Relaxed structures: Li(110) on Ti2N(110) (anti-rutile structure)

The metal film is strained to fit the substrate, and the learned potential PET-MAD placed it. DFT then relaxed the substrate's upper half and the film's two nearest planes, with the rest of the film rigid.

The strained film alone (40 Li atoms), relaxed in r2SCAN+rVV10:
40
Lattice="-6.9649 3.0186 0 -6.9649 -9.0557 0 0 0 29.8521" pbc="T T F"
Li -6.33 -4.669 14.836
Li -10.763 -3.633 16.645
Li -3.073 -3.568 16.633
Li -6.592 -7.757 16.872
Li -10.99 -7.167 16.937
Li -7.222 0.956 16.938
Li -7.804 -2.514 16.968
Li -5.061 -1.33 16.978
Li -8.411 -5.443 17.114
Li -5.681 -4.515 17.457
Li -2.445 -1.609 19.15
Li -8.749 -7.496 19.315
Li -10.717 -5.229 19.271
Li -10.11 -1.991 19.278
Li -7.341 -0.773 19.345
Li -4.617 0.417 19.426
Li -6.488 2.562 19.378
Li -5.977 -6.304 19.521
Li -7.948 -4.041 19.568
Li -5.178 -2.799 19.555
Li -10.69 -7.016 21.877
Li -7.904 -5.809 21.877
Li -12.78 -4.903 21.877
Li -5.118 -4.601 21.877
Li -9.994 -3.696 21.877
Li -7.208 -2.489 21.877
Li -4.422 -1.281 21.877
Li -9.297 -0.375 21.877
Li -1.636 -0.074 21.877
Li -6.511 0.832 21.877
Li -8.252 -7.469 24.333
Li -5.467 -6.262 24.333
Li -10.342 -5.356 24.333
Li -7.556 -4.149 24.333
Li -4.77 -2.941 24.333
Li -9.646 -2.036 24.333
Li -1.984 -1.734 24.333
Li -6.86 -0.828 24.333
Li -4.074 0.379 24.333
Li -6.163 2.492 24.333

The substrate's slab alone (24 N and 48 Ti atoms), relaxed in r2SCAN+rVV10:
72
Lattice="-6.9649 3.0186 0 -6.9649 -9.0557 0 0 0 29.8521" pbc="T T F"
Ti -10.447 -6.04 5.5
Ti -10.447 -3.021 5.5
Ti -3.482 -3.021 5.5
Ti -3.482 -0.002 5.5
N -6.966 -6.039 6.722
N -6.966 -3.02 6.722
N -6.966 -0.002 6.722
N -0.001 -0.002 6.722
Ti -8.343 -7.548 6.791
Ti -12.555 -4.53 6.793
N -10.449 -4.53 6.791
Ti -8.343 -4.529 6.791
Ti -5.59 -4.53 6.793
N -3.484 -4.53 6.791
Ti -8.343 -1.511 6.791
Ti -5.59 -1.511 6.793
N -3.484 -1.511 6.791
Ti -1.378 -1.511 6.791
Ti -5.59 1.507 6.793
N -3.484 1.507 6.791
Ti -10.448 -6.038 8.202
Ti -10.448 -3.02 8.202
Ti -3.483 -3.02 8.202
Ti -3.483 -0.001 8.202
Ti -6.966 -6.037 8.864
Ti -6.966 -3.019 8.864
Ti -6.966 0 8.864
Ti -0.001 0 8.864
Ti -9.032 -7.546 10.272
N -6.965 -7.546 10.272
N -10.447 -6.037 10.272
Ti -11.863 -4.528 10.272
Ti -9.032 -4.528 10.272
N -6.965 -4.528 10.272
Ti -4.898 -4.528 10.272
N -10.447 -3.019 10.272
N -3.482 -3.019 10.272
Ti -9.032 -1.509 10.272
N -6.965 -1.509 10.272
Ti -4.898 -1.509 10.272
Ti -2.067 -1.509 10.272
N -3.482 0 10.272
N -6.965 1.509 10.272
Ti -4.898 1.509 10.272
Ti -6.965 -6.037 11.679
Ti -6.965 -3.019 11.679
Ti -6.965 0 11.679
Ti 0 0 11.679
Ti -10.448 -6.038 12.34
Ti -10.448 -3.02 12.34
Ti -3.483 -3.02 12.34
Ti -3.483 -0.001 12.34
N -10.447 -4.53 13.75
N -10.447 -1.511 13.75
N -3.482 -1.511 13.75
N -3.482 1.507 13.75
Ti -8.342 -7.548 13.752
N -6.965 -6.039 13.821
Ti -12.553 -4.53 13.752
Ti -8.342 -4.529 13.752
Ti -5.588 -4.53 13.752
N -6.965 -3.02 13.821
Ti -8.342 -1.511 13.752
Ti -5.588 -1.511 13.752
Ti -1.377 -1.511 13.752
N -6.965 -0.002 13.821
Ti -5.588 1.507 13.752
N -6.965 3.017 13.821
Ti -10.447 -6.039 15.042
Ti -10.447 -3.021 15.042
Ti -3.483 -3.021 15.042
Ti -3.483 -0.002 15.042

The strained film alone (40 Li atoms), relaxed in r2SCAN+rVV10:
40
Lattice="-6.9649 3.0186 0 -6.9649 -9.0557 0 0 0 29.8521" pbc="T T F"
Li -6.084 -7.896 17.282
Li -10.96 -6.99 17.282
Li -8.174 -5.783 17.282
Li -5.388 -4.575 17.282
Li -10.263 -3.67 17.282
Li -2.602 -3.368 17.282
Li -7.477 -2.462 17.282
Li -4.691 -1.255 17.282
Li -1.905 -0.047 17.282
Li -6.781 0.858 17.282
Li -8.514 -7.448 19.69
Li -5.728 -6.241 19.69
Li -10.604 -5.335 19.69
Li -7.818 -4.128 19.69
Li -5.032 -2.92 19.69
Li -9.907 -2.015 19.69
Li -2.246 -1.713 19.69
Li -7.121 -0.807 19.69
Li -4.335 0.4 19.69
Li -6.425 2.513 19.69
Li -10.952 -6.998 22.15
Li -8.166 -5.791 22.15
Li -13.041 -4.885 22.15
Li -5.38 -4.583 22.15
Li -10.255 -3.678 22.15
Li -7.469 -2.47 22.15
Li -4.683 -1.263 22.15
Li -9.559 -0.357 22.15
Li -1.897 -0.055 22.15
Li -6.773 0.85 22.15
Li -8.514 -7.451 24.607
Li -5.728 -6.243 24.607
Li -10.603 -5.338 24.607
Li -7.817 -4.13 24.607
Li -5.031 -2.923 24.607
Li -9.907 -2.017 24.607
Li -2.246 -1.716 24.607
Li -7.121 -0.81 24.607
Li -4.335 0.397 24.607
Li -6.424 2.51 24.607
